Relaxed surfaces of Al4Zn13Pt15 (P4mm)

Miller indices refer to the conventional cell with roughly a = 5.7 Å, c = 14.1 Å. A slab's termination, or an adsorbate's site, needn't be the most stable one. Unless it was free, the lattice is the bulk crystal's, which may come from another functional.

A (102) slab (8 Al, 30 Pt and 26 Zn atoms), relaxed in RPBE with the first 32 atoms held:
64
Lattice="5.7896 0 0 0 18.4366 0 0 0 21.2143" pbc="T T F"
Pt 0 4.123 9.418
Al 1.46 15.692 9.44
Al 4.329 15.692 9.44
Pt 0 17.881 9.363
Pt 2.895 17.932 9.404
Zn 1.488 1.891 9.53
Zn 4.302 1.891 9.53
Pt 2.895 4.2 9.481
Zn 1.433 6.487 9.485
Zn 4.356 6.487 9.485
Pt 0 8.795 9.47
Pt 2.895 8.792 9.467
Zn 1.443 11.082 9.45
Zn 4.346 11.082 9.45
Pt 2.895 13.445 9.503
Pt 0 13.565 9.599
Pt 2.895 16.063 11.615
Zn 1.488 0.124 11.719
Zn 4.302 0.124 11.719
Pt 0 2.382 11.734
Zn 1.433 4.686 11.715
Zn 4.356 4.686 11.715
Pt 0 6.986 11.73
Pt 2.895 6.977 11.722
Zn 1.443 9.259 11.709
Zn 4.346 9.259 11.709
Al 1.46 13.858 11.712
Al 4.329 13.858 11.712
Pt 2.895 2.418 11.763
Pt 0 11.627 11.756
Pt 2.895 11.65 11.774
Zn 0 16.291 11.8
Zn 0 1.606 6.896
Zn 1.444 8.538 7.124
Zn 4.345 8.538 7.124
Zn 1.431 13.122 7.075
Zn 4.359 13.122 7.075
Al 1.473 17.684 7.147
Al 4.316 17.684 7.147
Zn 1.502 3.975 7.152
Zn 4.288 3.975 7.152
Pt 2.895 1.479 7.263
Pt 0 6.234 7.313
Pt 2.895 6.279 7.326
Pt 0 10.858 7.301
Pt 2.895 10.86 7.303
Pt 0 15.523 7.305
Pt 2.895 15.5 7.309
Pt 0 0.155 13.822
Pt 0 14.083 13.807
Pt 2.895 0.275 13.894
Pt 0 4.942 13.884
Pt 2.895 4.948 13.875
Pt 0 9.647 13.926
Pt 2.895 9.62 13.907
Pt 2.895 14.012 13.851
Al 1.455 11.802 14.005
Al 4.335 11.802 14.005
Zn 1.436 2.627 14.064
Zn 4.353 2.627 14.064
Zn 1.448 7.281 14.074
Zn 4.341 7.281 14.074
Zn 1.494 16.412 14.228
Zn 4.295 16.412 14.228

A (102) slab with C added as an adsorbate (8 Al, 1 C, 30 Pt and 26 Zn atoms), relaxed in RPBE with the first 32 atoms held:
65
Lattice="5.7896 0 0 0 18.4366 0 0 0 21.2143" pbc="T T F"
Zn 0 1.606 5.646
Zn 1.431 13.122 5.825
Zn 4.359 13.122 5.825
Zn 1.502 3.975 5.902
Zn 4.288 3.975 5.902
Zn 1.444 8.538 5.874
Zn 4.345 8.538 5.874
Al 1.473 17.684 5.897
Al 4.316 17.684 5.897
Pt 2.895 1.479 6.013
Pt 0 6.234 6.063
Pt 2.895 6.279 6.076
Pt 0 10.858 6.051
Pt 2.895 10.86 6.053
Pt 0 15.523 6.055
Pt 2.895 15.5 6.059
Pt 0 17.881 8.113
Pt 0 4.123 8.168
Pt 2.895 4.2 8.231
Zn 1.433 6.487 8.235
Zn 4.356 6.487 8.235
Pt 0 8.795 8.22
Pt 2.895 8.792 8.217
Zn 1.443 11.082 8.2
Zn 4.346 11.082 8.2
Al 1.46 15.692 8.19
Al 4.329 15.692 8.19
Pt 2.895 17.932 8.154
Zn 1.488 1.891 8.28
Zn 4.302 1.891 8.28
Pt 2.895 13.445 8.253
Pt 0 13.565 8.349
Pt 2.897 15.973 10.329
Zn 4.315 0.05 10.35
Zn 1.477 0.058 10.36
Zn 1.425 4.618 10.443
Zn 1.444 9.174 10.428
Zn 4.341 9.178 10.431
Pt 0.002 11.579 10.45
Pt 2.892 11.575 10.449
Pt 0.011 2.332 10.498
Zn 4.349 4.59 10.475
Pt 2.899 6.893 10.491
Pt 5.773 6.903 10.501
Al 1.473 13.765 10.464
Al 4.318 13.76 10.465
Pt 2.88 2.363 10.555
Zn 0.002 16.208 10.697
Pt 0.004 18.226 12.503
Pt 2.898 18.298 12.544
Pt 0.004 9.598 12.635
Pt 2.886 9.584 12.623
Pt 0 13.92 12.578
Pt 2.897 13.865 12.616
Zn 4.371 2.072 12.706
Pt 5.759 5.048 12.737
Pt 2.886 5.052 12.735
Al 1.451 11.71 12.746
Al 4.336 11.698 12.739
Zn 1.442 2.014 12.917
Zn 1.438 7.361 12.856
Zn 4.338 7.377 12.949
Zn 1.497 16.116 13.092
Zn 4.298 16.123 13.1
C 1.428 4.004 13.461

A (102) slab with C added as an adsorbate (8 Al, 1 C, 30 Pt and 26 Zn atoms), relaxed in RPBE with the first 32 atoms held:
65
Lattice="5.7896 0 0 0 18.4366 0 0 0 21.2143" pbc="T T F"
Zn 1.494 16.412 5.736
Zn 4.295 16.412 5.736
Zn 1.436 2.627 5.9
Zn 4.353 2.627 5.9
Zn 1.448 7.281 5.89
Zn 4.341 7.281 5.89
Pt 0 9.647 6.038
Al 1.455 11.802 5.96
Al 4.335 11.802 5.96
Pt 0 0.155 6.142
Pt 2.895 0.275 6.071
Pt 0 4.942 6.08
Pt 2.895 4.948 6.089
Pt 2.895 9.62 6.057
Pt 2.895 14.012 6.114
Pt 0 14.083 6.157
Zn 1.488 0.124 8.245
Zn 4.302 0.124 8.245
Pt 0 2.382 8.23
Pt 2.895 2.418 8.201
Zn 1.433 4.686 8.249
Zn 4.356 4.686 8.249
Pt 0 6.986 8.235
Pt 2.895 6.977 8.242
Pt 0 11.627 8.209
Pt 2.895 11.65 8.19
Zn 0 16.291 8.165
Zn 1.443 9.259 8.255
Zn 4.346 9.259 8.255
Al 1.46 13.858 8.252
Al 4.329 13.858 8.252
Pt 2.895 16.063 8.349
Pt 5.789 13.646 10.344
Zn 1.444 11.174 10.436
Zn 4.345 11.166 10.409
Pt 2.895 13.553 10.436
Pt 0.002 17.924 10.422
Zn 1.444 1.924 10.461
Zn 4.344 1.913 10.467
Pt 2.908 4.235 10.482
Pt 5.776 4.198 10.512
Zn 1.447 6.557 10.467
Zn 4.356 6.582 10.486
Pt 0.02 8.85 10.504
Pt 2.878 8.849 10.498
Pt 2.889 17.97 10.488
Al 1.46 15.75 10.597
Al 4.328 15.757 10.596
Pt 2.916 11.19 12.574
Pt 5.766 11.177 12.577
Pt 2.886 1.503 12.687
Pt 2.929 6.158 12.744
Zn 4.333 8.873 12.71
Pt 2.893 15.633 12.717
Pt 5.787 15.658 12.722
Zn 1.487 3.819 12.767
Pt 0.003 6.071 12.751
Al 1.454 17.788 12.787
Al 4.332 17.798 12.769
Zn 4.285 3.811 12.858
Zn 1.46 9.087 12.975
Zn 1.431 13.351 12.954
Zn 4.356 13.369 12.987
Zn 0.018 1.594 13.169
C 1.433 7.131 13.505

A (102) slab with C added as an adsorbate (8 Al, 1 C, 30 Pt and 26 Zn atoms), relaxed in RPBE with the first 32 atoms held:
65
Lattice="5.7896 0 0 0 18.4366 0 0 0 21.2143" pbc="T T F"
Zn 1.494 16.412 5.736
Zn 4.295 16.412 5.736
Zn 1.436 2.627 5.9
Zn 4.353 2.627 5.9
Zn 1.448 7.281 5.89
Zn 4.341 7.281 5.89
Pt 0 9.647 6.038
Al 1.455 11.802 5.96
Al 4.335 11.802 5.96
Pt 0 0.155 6.142
Pt 2.895 0.275 6.071
Pt 0 4.942 6.08
Pt 2.895 4.948 6.089
Pt 2.895 9.62 6.057
Pt 2.895 14.012 6.114
Pt 0 14.083 6.157
Zn 1.488 0.124 8.245
Zn 4.302 0.124 8.245
Pt 0 2.382 8.23
Pt 2.895 2.418 8.201
Zn 1.433 4.686 8.249
Zn 4.356 4.686 8.249
Pt 0 6.986 8.235
Pt 2.895 6.977 8.242
Pt 0 11.627 8.209
Pt 2.895 11.65 8.19
Zn 0 16.291 8.165
Zn 1.443 9.259 8.255
Zn 4.346 9.259 8.255
Al 1.46 13.858 8.252
Al 4.329 13.858 8.252
Pt 2.895 16.063 8.349
Pt 0.008 13.651 10.346
Zn 1.443 6.56 10.431
Zn 4.348 6.558 10.434
Pt 2.89 13.55 10.428
Pt 0.002 17.929 10.417
Zn 1.441 1.91 10.458
Zn 4.351 1.911 10.463
Pt 0.002 4.151 10.51
Pt 2.895 4.178 10.484
Pt 2.903 8.899 10.489
Pt 5.781 8.911 10.487
Zn 1.442 11.215 10.505
Zn 4.339 11.211 10.503
Pt 2.897 17.995 10.484
Al 1.467 15.761 10.607
Al 4.327 15.768 10.578
Pt 0.006 6.218 12.598
Pt 2.893 6.254 12.59
Pt 2.891 1.639 12.687
Zn 4.355 13.329 12.743
Pt 2.914 15.756 12.711
Pt 5.776 15.786 12.717
Al 1.455 17.923 12.741
Zn 1.486 4.018 12.825
Zn 4.308 4.024 12.824
Zn 1.436 8.423 12.819
Pt 2.899 10.746 12.755
Pt 5.764 10.786 12.759
Al 4.337 17.939 12.755
Zn 4.356 8.417 12.901
Zn 0.007 1.761 13.161
Zn 1.415 13.746 13.409
C 1.456 11.745 13.571

A (102) slab (8 Al, 30 Pt and 26 Zn atoms), relaxed in RPBE with the first 32 atoms held:
64
Lattice="5.7896 0 0 0 18.4366 0 0 0 21.2143" pbc="T T F"
Zn 0 1.606 5.646
Zn 1.431 13.122 5.825
Zn 4.359 13.122 5.825
Zn 1.502 3.975 5.902
Zn 4.288 3.975 5.902
Zn 1.444 8.538 5.874
Zn 4.345 8.538 5.874
Al 1.473 17.684 5.897
Al 4.316 17.684 5.897
Pt 2.895 1.479 6.013
Pt 0 6.234 6.063
Pt 2.895 6.279 6.076
Pt 0 10.858 6.051
Pt 2.895 10.86 6.053
Pt 0 15.523 6.055
Pt 2.895 15.5 6.059
Pt 0 17.881 8.113
Pt 0 4.123 8.168
Pt 2.895 4.2 8.231
Zn 1.433 6.487 8.235
Zn 4.356 6.487 8.235
Pt 0 8.795 8.22
Pt 2.895 8.792 8.217
Zn 1.443 11.082 8.2
Zn 4.346 11.082 8.2
Al 1.46 15.692 8.19
Al 4.329 15.692 8.19
Pt 2.895 17.932 8.154
Zn 1.488 1.891 8.28
Zn 4.302 1.891 8.28
Pt 2.895 13.445 8.253
Pt 0 13.565 8.349
Pt 2.894 15.972 10.314
Zn 1.495 0.048 10.374
Zn 4.295 0.048 10.373
Zn 1.43 4.622 10.421
Zn 4.36 4.622 10.422
Zn 1.448 9.188 10.436
Zn 4.342 9.188 10.436
Pt 0 2.304 10.48
Pt 2.895 2.351 10.538
Pt 0 6.939 10.5
Pt 2.895 6.926 10.482
Pt 0 11.573 10.457
Pt 2.895 11.571 10.453
Al 1.469 13.763 10.468
Al 4.321 13.763 10.468
Zn 0 16.242 10.724
Pt 0 0.034 12.493
Pt 2.896 0.194 12.58
Pt 0.002 4.861 12.602
Pt 2.893 4.865 12.591
Pt 0 9.573 12.646
Pt 2.895 9.551 12.634
Pt 2.894 13.93 12.605
Pt 0 14.01 12.558
Al 1.456 11.72 12.726
Al 4.334 11.721 12.726
Zn 1.431 2.549 12.804
Zn 4.359 2.556 12.804
Zn 1.452 7.198 12.828
Zn 4.338 7.195 12.828
Zn 1.527 16.338 13.03
Zn 4.263 16.336 13.03

A (102) slab with O added as an adsorbate (8 Al, 1 O, 30 Pt and 26 Zn atoms), relaxed in RPBE with the first 32 atoms held:
65
Lattice="5.7896 0 0 0 18.4366 0 0 0 21.2143" pbc="T T F"
Zn 1.494 16.412 5.736
Zn 4.295 16.412 5.736
Zn 1.436 2.627 5.9
Zn 4.353 2.627 5.9
Zn 1.448 7.281 5.89
Zn 4.341 7.281 5.89
Pt 0 9.647 6.038
Al 1.455 11.802 5.96
Al 4.335 11.802 5.96
Pt 0 0.155 6.142
Pt 2.895 0.275 6.071
Pt 0 4.942 6.08
Pt 2.895 4.948 6.089
Pt 2.895 9.62 6.057
Pt 2.895 14.012 6.114
Pt 0 14.083 6.157
Zn 1.488 0.124 8.245
Zn 4.302 0.124 8.245
Pt 0 2.382 8.23
Pt 2.895 2.418 8.201
Zn 1.433 4.686 8.249
Zn 4.356 4.686 8.249
Pt 0 6.986 8.235
Pt 2.895 6.977 8.242
Pt 0 11.627 8.209
Pt 2.895 11.65 8.19
Zn 0 16.291 8.165
Zn 1.443 9.259 8.255
Zn 4.346 9.259 8.255
Al 1.46 13.858 8.252
Al 4.329 13.858 8.252
Pt 2.895 16.063 8.349
Pt 0 13.639 10.32
Zn 1.445 6.572 10.431
Zn 4.347 6.573 10.431
Pt 2.894 13.589 10.424
Pt 5.788 17.922 10.441
Zn 1.417 1.941 10.45
Zn 4.37 1.941 10.458
Pt 0.001 4.209 10.509
Pt 2.896 4.214 10.487
Pt 0 8.892 10.479
Pt 2.895 8.882 10.482
Zn 1.453 11.198 10.453
Zn 4.337 11.199 10.453
Pt 2.894 18.039 10.549
Al 1.466 15.785 10.6
Al 4.322 15.785 10.6
Pt 2.878 1.665 12.61
Pt 0.002 6.404 12.596
Pt 2.897 6.437 12.597
Pt 0 10.985 12.603
Pt 2.895 10.992 12.612
Pt 5.788 15.51 12.664
Pt 2.893 15.681 12.726
Zn 1.502 4.176 12.824
Zn 4.299 4.169 12.821
Zn 1.447 8.682 12.824
Zn 4.345 8.681 12.824
Al 1.428 17.833 12.844
Al 4.35 17.837 12.843
Zn 1.449 13.219 12.9
Zn 4.339 13.219 12.9
Zn 0.035 2.051 13.344
O 5.783 0.089 13.752

A (102) slab (8 Al, 30 Pt and 26 Zn atoms), relaxed in RPBE with the first 32 atoms held:
64
Lattice="5.7896 0 0 0 18.4366 0 0 0 21.2143" pbc="T T F"
Zn 1.494 16.412 5.736
Zn 4.295 16.412 5.736
Zn 1.436 2.627 5.9
Zn 4.353 2.627 5.9
Zn 1.448 7.281 5.89
Zn 4.341 7.281 5.89
Pt 0 9.647 6.038
Al 1.455 11.802 5.96
Al 4.335 11.802 5.96
Pt 0 0.155 6.142
Pt 2.895 0.275 6.071
Pt 0 4.942 6.08
Pt 2.895 4.948 6.089
Pt 2.895 9.62 6.057
Pt 2.895 14.012 6.114
Pt 0 14.083 6.157
Zn 1.488 0.124 8.245
Zn 4.302 0.124 8.245
Pt 0 2.382 8.23
Pt 2.895 2.418 8.201
Zn 1.433 4.686 8.249
Zn 4.356 4.686 8.249
Pt 0 6.986 8.235
Pt 2.895 6.977 8.242
Pt 0 11.627 8.209
Pt 2.895 11.65 8.19
Zn 0 16.291 8.165
Zn 1.443 9.259 8.255
Zn 4.346 9.259 8.255
Al 1.46 13.858 8.252
Al 4.329 13.858 8.252
Pt 2.895 16.063 8.349
Pt 0 13.666 10.344
Zn 1.444 6.552 10.432
Zn 4.346 6.552 10.431
Pt 2.895 13.562 10.434
Pt 0 17.944 10.426
Zn 1.442 1.927 10.466
Zn 4.347 1.926 10.467
Pt 0 4.169 10.53
Pt 2.895 4.191 10.499
Pt 0 8.872 10.485
Pt 2.895 8.87 10.484
Zn 1.446 11.183 10.454
Zn 4.344 11.183 10.454
Pt 2.895 18.003 10.477
Al 1.464 15.775 10.598
Al 4.326 15.775 10.598
Pt 0 6.392 12.604
Pt 2.895 6.423 12.601
Pt 0 10.992 12.61
Pt 2.895 10.998 12.608
Pt 2.894 1.585 12.68
Pt 2.895 15.64 12.708
Pt 0 15.665 12.713
Zn 1.487 4.15 12.81
Zn 4.302 4.149 12.811
Zn 1.447 8.68 12.825
Zn 4.342 8.681 12.825
Al 1.461 17.837 12.761
Al 4.328 17.837 12.761
Zn 1.431 13.248 12.888
Zn 4.358 13.248 12.889
Zn -0.001 1.763 13.09

A (103) slab (8 Al, 30 Pt and 26 Zn atoms), relaxed in RPBE with the first 28 atoms held:
64
Lattice="5.7896 0 0 0 22.5279 0 0 0 21.5625" pbc="T T F"
Pt 0 21.438 9.343
Pt 0 10.26 9.446
Pt 2.895 21.502 9.42
Pt 2.895 10.279 9.469
Zn 1.433 1.213 9.88
Zn 4.356 1.213 9.88
Al 1.46 12.454 9.85
Al 4.329 12.454 9.85
Pt 2.895 14.634 10.196
Pt 0 3.478 10.327
Pt 2.895 3.476 10.324
Zn 0 14.821 10.422
Zn 1.443 5.723 10.765
Zn 4.346 5.723 10.765
Zn 1.488 17.06 10.797
Zn 4.302 17.06 10.797
Pt 2.895 8.028 11.29
Pt 0 19.27 11.263
Pt 2.895 19.299 11.299
Pt 0 8.125 11.408
Al 1.46 10.242 11.677
Al 4.329 10.242 11.677
Zn 1.433 21.531 11.706
Zn 4.356 21.531 11.706
Pt 0 12.402 12.039
Pt 2.895 12.443 12.09
Pt 2.895 1.246 12.171
Pt 0 1.254 12.18
Zn 1.457 22.314 7.344
Zn 4.333 22.314 7.344
Pt 0 1.866 7.775
Pt 2.895 1.864 7.787
Pt 0 12.919 7.838
Pt 2.895 12.872 7.761
Zn 1.453 4.021 7.936
Zn 4.337 4.021 7.936
Al 1.475 14.966 7.928
Al 4.314 14.966 7.928
Pt 0 16.932 8.616
Pt 2.895 17.018 8.568
Pt 0 6.058 8.651
Pt 2.895 6.058 8.652
Zn 1.447 8.196 8.684
Zn 4.343 8.196 8.684
Zn 1.462 19.247 8.902
Zn 4.327 19.247 8.902
Zn 1.44 3.444 12.722
Zn 4.35 3.444 12.722
Pt 0 16.562 12.853
Pt 2.895 16.61 12.921
Pt 2.895 5.629 12.967
Pt 0 5.673 13.003
Zn 1.466 14.449 13.001
Zn 4.323 14.449 13.001
Al 1.489 7.704 13.487
Al 4.301 7.704 13.487
Zn 1.433 18.638 13.626
Zn 4.356 18.638 13.626
Pt 2.895 9.818 13.77
Pt 0 20.808 13.806
Pt 2.895 20.802 13.802
Zn 0 10.127 14.094
Zn 1.456 0.369 14.21
Zn 4.334 0.369 14.21

A (103) slab (8 Al, 30 Pt and 26 Zn atoms), relaxed in RPBE with the first 34 atoms held:
64
Lattice="5.7896 0 0 0 22.5279 0 0 0 21.5625" pbc="T T F"
Zn 1.456 0.369 6.103
Zn 4.334 0.369 6.103
Zn 0 10.127 6.219
Pt 2.895 9.818 6.542
Pt 0 20.808 6.507
Pt 2.895 20.802 6.51
Zn 1.433 18.638 6.686
Zn 4.356 18.638 6.686
Al 1.489 7.704 6.826
Al 4.301 7.704 6.826
Pt 2.895 5.629 7.345
Pt 0 5.673 7.31
Zn 1.466 14.449 7.312
Zn 4.323 14.449 7.312
Pt 2.895 16.61 7.391
Pt 0 16.562 7.46
Zn 1.44 3.444 7.591
Zn 4.35 3.444 7.591
Pt 2.895 1.246 8.142
Pt 0 1.254 8.133
Pt 2.895 12.443 8.222
Pt 0 12.402 8.273
Al 1.46 10.242 8.635
Al 4.329 10.242 8.635
Zn 1.433 21.531 8.607
Zn 4.356 21.531 8.607
Pt 0 8.125 8.905
Pt 2.895 8.028 9.023
Pt 0 19.27 9.049
Pt 2.895 19.299 9.014
Zn 1.443 5.723 9.547
Zn 4.346 5.723 9.547
Zn 1.488 17.06 9.515
Zn 4.302 17.06 9.515
Zn 0 14.829 9.668
Pt 2.895 14.716 9.907
Pt 0 3.524 9.985
Pt 2.895 3.518 9.978
Zn 1.444 1.246 10.382
Zn 4.345 1.246 10.382
Al 1.483 12.553 10.461
Al 4.307 12.553 10.461
Pt 0 10.427 10.792
Pt 2.895 10.404 10.796
Pt 0 21.422 10.979
Pt 2.895 21.44 10.959
Zn 1.455 19.256 11.431
Zn 4.334 19.256 11.431
Pt 0 6.168 11.646
Pt 2.895 6.173 11.642
Zn 1.435 8.318 11.58
Zn 4.354 8.318 11.58
Pt 0 16.978 11.674
Pt 2.895 17.045 11.718
Zn 1.457 4.12 12.346
Zn 4.333 4.12 12.346
Al 1.475 15.016 12.296
Al 4.315 15.016 12.296
Pt 0 1.949 12.48
Pt 2.895 1.945 12.477
Pt 0 12.992 12.458
Pt 2.895 12.96 12.544
Zn 1.45 22.401 12.938
Zn 4.34 22.401 12.938

A (103) slab with C added as an adsorbate (8 Al, 1 C, 30 Pt and 26 Zn atoms), relaxed in RPBE with the first 34 atoms held:
65
Lattice="5.7896 0 0 0 22.5279 0 0 0 21.5625" pbc="T T F"
Zn 1.457 22.314 6.094
Zn 4.333 22.314 6.094
Pt 0 1.866 6.525
Pt 2.895 1.864 6.537
Pt 2.895 12.872 6.511
Pt 0 12.919 6.588
Zn 1.453 4.021 6.686
Zn 4.337 4.021 6.686
Al 1.475 14.966 6.678
Al 4.314 14.966 6.678
Pt 2.895 17.018 7.318
Pt 0 6.058 7.401
Pt 2.895 6.058 7.402
Zn 1.447 8.196 7.434
Zn 4.343 8.196 7.434
Pt 0 16.932 7.366
Zn 1.462 19.247 7.652
Zn 4.327 19.247 7.652
Pt 0 21.438 8.093
Pt 0 10.26 8.196
Pt 2.895 10.279 8.219
Pt 2.895 21.502 8.17
Zn 1.433 1.213 8.63
Zn 4.356 1.213 8.63
Al 1.46 12.454 8.6
Al 4.329 12.454 8.6
Pt 2.895 14.634 8.946
Pt 0 3.478 9.077
Pt 2.895 3.476 9.074
Zn 0 14.821 9.172
Zn 1.443 5.723 9.515
Zn 4.346 5.723 9.515
Zn 1.488 17.06 9.547
Zn 4.302 17.06 9.547
Pt 2.898 7.992 9.868
Pt 0.039 8.066 10
Pt 2.894 19.237 10.008
Pt 5.788 19.21 9.981
Al 4.393 10.124 10.284
Zn 1.429 21.491 10.397
Zn 4.356 21.494 10.395
Al 1.534 10.086 10.663
Pt 2.897 12.319 10.75
Pt 5.783 12.262 10.789
Pt 2.886 1.288 10.972
Pt 5.785 1.286 10.984
Zn 4.33 3.434 11.499
Zn 1.431 3.462 11.478
Pt 5.789 16.449 11.573
Pt 2.893 16.503 11.647
Pt 2.894 5.639 11.703
Pt 5.742 5.654 11.731
Zn 1.47 14.331 11.692
Zn 4.32 14.336 11.698
Al 4.274 7.773 12.057
Al 1.427 7.598 12.165
Zn 1.429 18.545 12.341
Zn 4.355 18.545 12.339
Pt 2.89 20.72 12.491
Pt 5.786 20.729 12.497
Pt 3.592 10.24 12.603
C 1.808 9.403 12.829
Zn 1.454 0.284 12.934
Zn 4.325 0.284 12.932
Zn 0.227 10.571 13.153

A (103) slab with C added as an adsorbate (8 Al, 1 C, 30 Pt and 26 Zn atoms), relaxed in RPBE with the first 34 atoms held:
65
Lattice="5.7896 0 0 0 22.5279 0 0 0 21.5625" pbc="T T F"
Zn 1.456 0.369 6.103
Zn 4.334 0.369 6.103
Zn 0 10.127 6.219
Pt 2.895 9.818 6.542
Pt 0 20.808 6.507
Pt 2.895 20.802 6.51
Zn 1.433 18.638 6.686
Zn 4.356 18.638 6.686
Al 1.489 7.704 6.826
Al 4.301 7.704 6.826
Pt 2.895 5.629 7.345
Pt 0 5.673 7.31
Zn 1.466 14.449 7.312
Zn 4.323 14.449 7.312
Pt 2.895 16.61 7.391
Pt 0 16.562 7.46
Zn 1.44 3.444 7.591
Zn 4.35 3.444 7.591
Pt 2.895 1.246 8.142
Pt 0 1.254 8.133
Pt 2.895 12.443 8.222
Pt 0 12.402 8.273
Al 1.46 10.242 8.635
Al 4.329 10.242 8.635
Zn 1.433 21.531 8.607
Zn 4.356 21.531 8.607
Pt 0 8.125 8.905
Pt 2.895 8.028 9.023
Pt 0 19.27 9.049
Pt 2.895 19.299 9.014
Zn 1.443 5.723 9.547
Zn 4.346 5.723 9.547
Zn 1.488 17.06 9.515
Zn 4.302 17.06 9.515
Zn 5.758 14.859 9.688
Pt 2.916 14.707 9.949
Pt 0 3.495 9.986
Pt 2.895 3.49 9.984
Al 1.467 12.65 10.313
Zn 1.446 1.214 10.379
Zn 4.345 1.217 10.383
Al 4.312 12.523 10.413
Pt 2.871 10.327 10.918
Pt 0.037 10.3 10.969
Pt 2.898 21.395 10.964
Pt 5.788 21.374 10.985
Zn 1.459 19.202 11.433
Zn 4.336 19.191 11.431
Zn 1.445 8.099 11.518
Zn 4.345 8.151 11.546
Pt 2.903 5.998 11.675
Pt 5.781 5.999 11.674
Pt 0.009 16.909 11.686
Pt 2.893 16.987 11.735
C 1.438 11.305 12.248
Al 1.482 14.931 12.305
Al 4.322 14.958 12.337
Zn 1.453 3.96 12.377
Zn 4.337 3.953 12.384
Pt 0.006 12.829 12.443
Pt 0.002 1.802 12.499
Pt 2.893 1.799 12.498
Pt 2.899 12.777 12.541
Zn 1.451 22.263 12.974
Zn 4.34 22.267 12.978

A (103) slab with C added as an adsorbate (8 Al, 1 C, 30 Pt and 26 Zn atoms), relaxed in RPBE with the first 34 atoms held:
65
Lattice="5.7896 0 0 0 22.5279 0 0 0 21.5625" pbc="T T F"
Zn 1.457 22.314 6.094
Zn 4.333 22.314 6.094
Pt 0 1.866 6.525
Pt 2.895 1.864 6.537
Pt 2.895 12.872 6.511
Pt 0 12.919 6.588
Zn 1.453 4.021 6.686
Zn 4.337 4.021 6.686
Al 1.475 14.966 6.678
Al 4.314 14.966 6.678
Pt 2.895 17.018 7.318
Pt 0 6.058 7.401
Pt 2.895 6.058 7.402
Zn 1.447 8.196 7.434
Zn 4.343 8.196 7.434
Pt 0 16.932 7.366
Zn 1.462 19.247 7.652
Zn 4.327 19.247 7.652
Pt 0 21.438 8.093
Pt 0 10.26 8.196
Pt 2.895 10.279 8.219
Pt 2.895 21.502 8.17
Zn 1.433 1.213 8.63
Zn 4.356 1.213 8.63
Al 1.46 12.454 8.6
Al 4.329 12.454 8.6
Pt 2.895 14.634 8.946
Pt 0 3.478 9.077
Pt 2.895 3.476 9.074
Zn 0 14.821 9.172
Zn 1.443 5.723 9.515
Zn 4.346 5.723 9.515
Zn 1.488 17.06 9.547
Zn 4.302 17.06 9.547
Pt 0 19.195 9.985
Pt 2.895 19.216 10.016
Pt 2.895 8.002 10.077
Pt 0 8.111 10.297
Al 1.472 10.164 10.428
Al 4.318 10.164 10.428
Zn 1.439 21.425 10.395
Zn 4.351 21.425 10.395
Pt 0 12.373 10.729
Pt 2.895 12.394 10.746
Pt 0 1.143 10.946
Pt 2.895 1.171 10.933
Zn 1.42 3.255 11.483
Zn 4.37 3.255 11.483
Pt 2.895 5.344 11.617
Pt 0 16.495 11.591
Pt 0 5.445 11.717
Zn 1.479 14.39 11.713
Zn 4.311 14.39 11.713
Pt 2.895 16.548 11.656
Al 1.501 7.37 12.267
Al 4.288 7.37 12.267
Zn 1.431 18.558 12.388
Zn 4.359 18.558 12.388
Pt 0 20.728 12.512
Pt 2.895 20.713 12.515
Pt 2.895 10.339 12.616
Zn 0 10.807 12.823
Zn 1.462 0.267 12.964
Zn 4.327 0.267 12.964
C 2.895 8.506 13.144

A (103) slab (8 Al, 30 Pt and 26 Zn atoms), relaxed in RPBE with the first 34 atoms held:
64
Lattice="5.7896 0 0 0 22.5279 0 0 0 21.5625" pbc="T T F"
Zn 1.457 22.314 6.094
Zn 4.333 22.314 6.094
Pt 0 1.866 6.525
Pt 2.895 1.864 6.537
Pt 2.895 12.872 6.511
Pt 0 12.919 6.588
Zn 1.453 4.021 6.686
Zn 4.337 4.021 6.686
Al 1.475 14.966 6.678
Al 4.314 14.966 6.678
Pt 2.895 17.018 7.318
Pt 0 6.058 7.401
Pt 2.895 6.058 7.402
Zn 1.447 8.196 7.434
Zn 4.343 8.196 7.434
Pt 0 16.932 7.366
Zn 1.462 19.247 7.652
Zn 4.327 19.247 7.652
Pt 0 21.438 8.093
Pt 0 10.26 8.196
Pt 2.895 10.279 8.219
Pt 2.895 21.502 8.17
Zn 1.433 1.213 8.63
Zn 4.356 1.213 8.63
Al 1.46 12.454 8.6
Al 4.329 12.454 8.6
Pt 2.895 14.634 8.946
Pt 0 3.478 9.077
Pt 2.895 3.476 9.074
Zn 0 14.821 9.172
Zn 1.443 5.723 9.515
Zn 4.346 5.723 9.515
Zn 1.488 17.06 9.547
Zn 4.302 17.06 9.547
Pt 2.895 7.966 9.868
Pt 0 8.07 10.03
Pt 0 19.212 9.977
Pt 2.895 19.236 10.004
Al 1.467 10.136 10.379
Al 4.326 10.137 10.382
Zn 1.434 21.493 10.394
Zn 4.356 21.493 10.394
Pt 0.002 12.27 10.756
Pt 2.896 12.294 10.782
Pt 0.001 1.283 10.982
Pt 2.896 1.295 10.975
Zn 1.438 3.451 11.485
Zn 4.354 3.451 11.485
Pt 0 16.451 11.573
Pt 2.895 16.505 11.645
Pt 2.896 5.626 11.705
Pt 0 5.667 11.74
Zn 1.474 14.331 11.687
Zn 4.318 14.33 11.687
Al 1.488 7.691 12.155
Al 4.305 7.694 12.156
Zn 1.433 18.547 12.339
Zn 4.357 18.546 12.34
Pt 2.896 9.766 12.471
Pt 0.001 20.733 12.492
Pt 2.896 20.723 12.488
Zn 0.021 10.098 12.786
Zn 1.46 0.288 12.932
Zn 4.331 0.288 12.932
